Relaxed surfaces of O7Ca4Lu2 (R-3m)

Miller indices refer to the conventional cell with roughly a = 3.5 Å, c = 50.6 Å. A slab's termination, or an adsorbate's site, needn't be the most stable one. Unless it was free, the lattice is the bulk crystal's, which may come from another functional.

A (0001) slab (4 Ca, 2 Lu and 7 O atoms), relaxed in r2SCAN:
13
Lattice="3.4665 0 0 -1.7333 3.0021 0 0 0 30.3931" pbc="T T F"
O 0 0 7.566
Lu 1.733 1.001 8.269
O 0 2.001 9.758
Ca 0 0 11.099
O 1.733 1.001 12.466
Ca 0 2.001 13.831
O 0 0 15.197
Ca 1.733 1.001 16.562
O 0 2.001 17.928
Ca 0 0 19.294
O 1.733 1.001 20.635
Lu 0 2.001 22.124
O 0 0 22.827

A (0001) slab with F added as an adsorbate (12 Ca, 1 F, 6 Lu and 21 O atoms, net moment 1 μB), relaxed in r2SCAN with the first 30 atoms held:
40
Lattice="0 6.0042 0 -5.1998 3.0021 0 0 0 30.3931" pbc="T T F"
O 0 0 6.316
O -1.733 3.002 6.316
O -3.467 6.004 6.316
Lu -1.733 1.001 7.019
Lu -3.467 4.003 7.019
Lu 0 4.003 7.019
O -3.467 2.001 8.508
O 0 2.001 8.508
O -1.733 5.003 8.508
Ca 0 0 9.849
Ca -1.733 3.002 9.849
Ca -3.467 6.004 9.849
O -1.733 1.001 11.216
O -3.467 4.003 11.216
O 0 4.003 11.216
Ca -3.467 2.001 12.581
Ca 0 2.001 12.581
Ca -1.733 5.003 12.581
O 0 0 13.947
O -1.733 3.002 13.947
O -3.467 6.004 13.947
Ca -1.733 1.001 15.312
Ca -3.467 4.003 15.312
Ca 0 4.003 15.312
O -3.467 2.001 16.678
O 0 2.001 16.678
O -1.733 5.003 16.678
Ca 0 0 18.044
Ca -1.733 3.002 18.044
Ca -3.467 6.004 18.044
O -3.287 3.9 19.346
O 0 4.211 19.347
O -1.912 6.902 19.346
Lu -3.469 2.008 20.759
Lu -1.728 5.003 20.759
O -1.772 3.024 21.624
O -3.433 6.025 21.612
O -0.001 5.961 21.628
Lu -0.001 2.003 22.254
F -5.166 5.039 24.193

A (0001) slab with F added as an adsorbate (12 Ca, 1 F, 6 Lu and 21 O atoms, net moment 1 μB), relaxed in r2SCAN with the first 30 atoms held:
40
Lattice="0 6.0042 0 -5.1998 3.0021 0 0 0 30.3931" pbc="T T F"
O 0 0 6.316
O -1.733 3.002 6.316
O -3.467 6.004 6.316
Lu -1.733 1.001 7.019
Lu -3.467 4.003 7.019
Lu 0 4.003 7.019
O -3.467 2.001 8.508
O 0 2.001 8.508
O -1.733 5.003 8.508
Ca 0 0 9.849
Ca -1.733 3.002 9.849
Ca -3.467 6.004 9.849
O -1.733 1.001 11.216
O -3.467 4.003 11.216
O 0 4.003 11.216
Ca -3.467 2.001 12.581
Ca 0 2.001 12.581
Ca -1.733 5.003 12.581
O 0 0 13.947
O -1.733 3.002 13.947
O -3.467 6.004 13.947
Ca -1.733 1.001 15.312
Ca -3.467 4.003 15.312
Ca 0 4.003 15.312
O -3.467 2.001 16.678
O 0 2.001 16.678
O -1.733 5.003 16.678
Ca 0 0 18.044
Ca -1.733 3.002 18.044
Ca -3.467 6.004 18.044
O -3.621 4.04 19.326
O -5.046 7.045 19.327
O -1.731 6.92 19.44
Lu -3.457 2.018 20.855
Lu -5.191 5.015 20.856
O -1.718 3.348 20.975
Lu -1.727 5.435 21.124
O -5.01 3.034 21.669
O -3.643 6.039 21.666
F -1.728 1.515 22.261

A (0001) slab (12 Ca, 6 Lu and 21 O atoms), relaxed in r2SCAN with the first 30 atoms held:
39
Lattice="0 6.0042 0 -5.1998 3.0021 0 0 0 30.3931" pbc="T T F"
O 0 0 6.316
O -1.733 3.002 6.316
O -3.467 6.004 6.316
Lu -1.733 1.001 7.019
Lu -3.467 4.003 7.019
Lu 0 4.003 7.019
O -3.467 2.001 8.508
O 0 2.001 8.508
O -1.733 5.003 8.508
Ca 0 0 9.849
Ca -1.733 3.002 9.849
Ca -3.467 6.004 9.849
O -1.733 1.001 11.216
O -3.467 4.003 11.216
O 0 4.003 11.216
Ca -3.467 2.001 12.581
Ca 0 2.001 12.581
Ca -1.733 5.003 12.581
O 0 0 13.947
O -1.733 3.002 13.947
O -3.467 6.004 13.947
Ca -1.733 1.001 15.312
Ca -3.467 4.003 15.312
Ca 0 4.003 15.312
O -3.467 2.001 16.678
O 0 2.001 16.678
O -1.733 5.003 16.678
Ca 0 0 18.044
Ca -1.733 3.002 18.044
Ca -3.467 6.004 18.044
O -3.466 4.002 19.387
O -0.001 4.004 19.387
O -1.736 7.003 19.387
Lu -0.003 2 20.875
Lu -1.736 5.002 20.875
Lu -3.469 8.004 20.875
O -1.735 3 21.577
O -3.47 6.002 21.576
O -0.003 6.004 21.577

A (0001) slab (12 Ca, 6 Lu and 21 O atoms), relaxed in HSE06+D4 with the first 30 atoms held:
39
Lattice="0 6.0042 0 -5.1998 3.0021 0 0 0 30.3931" pbc="T T F"
O 0 0 6.316
O -1.733 3.002 6.316
O -3.467 6.004 6.316
Lu -1.733 1.001 7.019
Lu -3.467 4.003 7.019
Lu 0 4.003 7.019
O -3.467 2.001 8.508
O 0 2.001 8.508
O -1.733 5.003 8.508
Ca 0 0 9.849
Ca -1.733 3.002 9.849
Ca -3.467 6.004 9.849
O -1.733 1.001 11.216
O -3.467 4.003 11.216
O 0 4.003 11.216
Ca -3.467 2.001 12.581
Ca 0 2.001 12.581
Ca -1.733 5.003 12.581
O 0 0 13.947
O -1.733 3.002 13.947
O -3.467 6.004 13.947
Ca -1.733 1.001 15.312
Ca -3.467 4.003 15.312
Ca 0 4.003 15.312
O -3.467 2.001 16.678
O 0 2.001 16.678
O -1.733 5.003 16.678
Ca 0 0 18.044
Ca -1.733 3.002 18.044
Ca -3.467 6.004 18.044
O -1.733 1.001 19.374
O -3.467 4.003 19.374
O 0 4.003 19.374
Lu -3.467 2.001 20.859
Lu 0 2.001 20.859
Lu -1.733 5.003 20.859
O 0 0 21.557
O -1.733 3.002 21.557
O -3.467 6.004 21.557
